Relaxed surfaces of ZrW2O8 (P213)

Miller indices refer to the conventional cell with roughly a = 9.2 Å. A slab's termination, or an adsorbate's site, needn't be the most stable one. Unless it was free, the lattice is the bulk crystal's, which may come from another functional.

A (100) slab (32 O, 8 W and 4 Zr atoms), relaxed in r2SCAN with the first 27 atoms held:
44
Lattice="9.2095 0 0 0 9.2095 0 0 0 25.0235" pbc="T T F"
O 7.539 2.963 6.202
O 0.32 4.795 6.384
O 2.859 6.401 6.47
W 8.497 3.818 7.328
W 3.244 5.981 8.068
O 0.542 2.707 8.212
O 3.007 4.16 8.335
O 7.52 5.133 8.273
O 4.982 6.528 8.313
O 7.005 2.4 8.928
Zr 6.858 6.816 9.029
Zr 2.271 2.42 9.085
O 2.21 6.912 9.144
O 1.731 0.407 9.453
O 8.803 7.401 9.53
O 6.293 8.878 9.479
O 4.273 1.783 9.573
W 5.989 1.384 9.877
W 0.841 8.368 10.42
O 1.783 2.916 10.93
O 6.414 6.336 10.855
O 4.457 4.457 11.114
O 9.062 0.148 11.409
O 6.387 1.689 11.593
O 1.809 7.478 11.669
W 5.446 5.446 12.103
W 1.384 3.22 12.646
O 6.368 4.203 13.039
O 8.881 2.88 13.064
O 4.181 6.326 13.052
O 1.76 4.889 13.171
Zr 6.881 2.19 13.44
O 6.794 6.916 13.368
O 2.385 2.144 13.538
Zr 2.255 6.983 13.502
O 7.616 0.444 14.175
O 0.368 7.277 14.191
O 5.145 1.903 14.306
O 2.944 8.65 14.268
W 7.843 7.834 14.441
W 3.896 0.788 15.196
O 7.456 7.419 16.04
O 4.928 9.062 16.179
O 2.908 1.657 16.284

A (100) slab with F added as an adsorbate (1 F, 32 O, 8 W and 4 Zr atoms, net moment 1 μB), relaxed in r2SCAN with the first 27 atoms held:
45
Lattice="9.2095 0 0 0 9.2095 0 0 0 25.0235" pbc="T T F"
O 7.539 2.963 6.202
O 0.32 4.795 6.384
O 2.859 6.401 6.47
W 8.497 3.818 7.328
W 3.244 5.981 8.068
O 0.542 2.707 8.212
O 3.007 4.16 8.335
O 7.52 5.133 8.273
O 4.982 6.528 8.313
O 7.005 2.4 8.928
Zr 6.858 6.816 9.029
Zr 2.271 2.42 9.085
O 2.21 6.912 9.144
O 1.731 0.407 9.453
O 8.803 7.401 9.53
O 6.293 8.878 9.479
O 4.273 1.783 9.573
W 5.989 1.384 9.877
W 0.841 8.368 10.42
O 1.783 2.916 10.93
O 6.414 6.336 10.855
O 4.457 4.457 11.114
O 9.062 0.148 11.409
O 6.387 1.689 11.593
O 1.809 7.478 11.669
W 5.446 5.446 12.103
W 1.384 3.22 12.646
O 1.705 4.932 12.996
O 4.224 6.388 13.004
O 8.868 2.895 13.106
O 6.312 4.19 13.108
O 6.9 6.876 13.335
Zr 6.948 2.252 13.384
O 2.415 2.266 13.617
Zr 2.292 6.916 13.635
O 7.716 0.479 14.08
O 0.279 7.51 14.125
O 3.225 8.674 14.228
W 7.765 7.901 14.446
O 5.308 1.731 14.48
W 4.525 0.249 15.223
F 2.416 6.158 15.391
O 5.898 8.321 15.402
O 7.91 7.25 16.183
O 3.924 0.63 16.765

A (100) slab (32 O, 8 W and 4 Zr atoms), relaxed in HSE06+D4 with the first 27 atoms held:
44
Lattice="9.2095 0 0 0 9.2095 0 0 0 25.0235" pbc="T T F"
O 7.539 2.963 6.202
O 0.32 4.795 6.384
O 2.859 6.401 6.47
W 8.497 3.818 7.328
W 3.244 5.981 8.068
O 0.542 2.707 8.212
O 3.007 4.16 8.335
O 7.52 5.133 8.273
O 4.982 6.528 8.313
O 7.005 2.4 8.928
Zr 6.858 6.816 9.029
Zr 2.271 2.42 9.085
O 2.21 6.912 9.144
O 1.731 0.407 9.453
O 8.803 7.401 9.53
O 6.293 8.878 9.479
O 4.273 1.783 9.573
W 5.989 1.384 9.877
W 0.841 8.368 10.42
O 1.783 2.916 10.93
O 6.414 6.336 10.855
O 4.457 4.457 11.114
O 9.062 0.148 11.409
O 6.387 1.689 11.593
O 1.809 7.478 11.669
W 5.446 5.446 12.103
W 1.384 3.22 12.646
O 6.365 4.202 13.028
O 4.183 6.32 13.045
O 8.886 2.884 13.057
O 1.763 4.882 13.163
O 6.805 6.923 13.349
Zr 6.887 2.194 13.424
O 2.381 2.144 13.519
Zr 2.262 6.975 13.484
O 7.626 0.447 14.131
O 0.378 7.286 14.152
O 2.959 8.636 14.232
O 5.16 1.88 14.276
W 7.86 7.844 14.4
W 3.908 0.769 15.159
O 7.483 7.444 15.995
O 4.929 9.043 16.136
O 2.926 1.633 16.243

A (100) slab with F added as an adsorbate (1 F, 32 O, 8 W and 4 Zr atoms, net moment 1 μB), relaxed in HSE06+D4 with the first 27 atoms held:
45
Lattice="9.2095 0 0 0 9.2095 0 0 0 25.0235" pbc="T T F"
O 7.539 2.963 6.202
O 0.32 4.795 6.384
O 2.859 6.401 6.47
W 8.497 3.818 7.328
W 3.244 5.981 8.068
O 0.542 2.707 8.212
O 3.007 4.16 8.335
O 7.52 5.133 8.273
O 4.982 6.528 8.313
O 7.005 2.4 8.928
Zr 6.858 6.816 9.029
Zr 2.271 2.42 9.085
O 2.21 6.912 9.144
O 1.731 0.407 9.453
O 8.803 7.401 9.53
O 6.293 8.878 9.479
O 4.273 1.783 9.573
W 5.989 1.384 9.877
W 0.841 8.368 10.42
O 1.783 2.916 10.93
O 6.414 6.336 10.855
O 4.457 4.457 11.114
O 9.062 0.148 11.409
O 6.387 1.689 11.593
O 1.809 7.478 11.669
W 5.446 5.446 12.103
W 1.384 3.22 12.646
O 1.702 4.924 13.001
O 4.212 6.368 12.998
O 8.871 2.902 13.09
O 6.327 4.201 13.093
O 6.877 6.917 13.34
Zr 6.958 2.269 13.361
O 2.4 2.262 13.611
Zr 2.283 6.919 13.649
O 7.719 0.499 14.053
O 0.254 7.526 14.115
O 3.268 8.654 14.262
O 5.322 1.754 14.446
W 7.752 7.933 14.433
W 4.555 0.289 15.222
F 2.382 6.15 15.386
O 5.934 8.383 15.422
O 7.936 7.268 16.174
O 3.964 0.698 16.749
